Relaxed surfaces of La2Rh2In (P4/mbm)

Miller indices refer to the conventional cell with roughly a = 7.7 Å, c = 3.9 Å. A slab's termination, or an adsorbate's site, needn't be the most stable one. Unless it was free, the lattice is the bulk crystal's, which may come from another functional.

A (201) slab with C added as an adsorbate (CIn6La12Rh12), relaxed in RPBE with the first 16 atoms held:
31
Lattice="7.8017 0 0 0 11.204 0 0 0 22.7591" pbc="T T F"
La 5.089 3.585 6.926
La 6.614 9.187 6.926
Rh 6.559 1.091 7.051
Rh 5.143 6.693 7.051
In 3.876 0.23 7.422
In 0.025 5.832 7.422
La 1.209 2.56 7.787
La 2.691 8.162 7.787
Rh 2.89 4.85 7.976
Rh 1.011 10.452 7.976
Rh 6.785 3.742 9.231
Rh 4.917 9.344 9.231
La 6.392 0.695 9.725
La 5.311 6.297 9.725
In 3.901 3.055 10.13
In 0 8.657 10.13
La 1.415 5.432 10.51
La 2.434 11.046 10.635
Rh 2.795 7.983 10.996
Rh 0.941 2.385 11.075
Rh 5.157 1.431 12.271
Rh 6.695 6.785 12.321
La 5.134 9.205 12.367
La 6.665 3.9 12.727
In 3.917 6.038 12.905
C 3.941 0.221 13.003
In 7.628 0.455 13.014
Rh 1.264 5.2 13.302
La 1.117 8.152 13.343
La 2.564 2.659 13.356
Rh 2.3 10.854 13.691
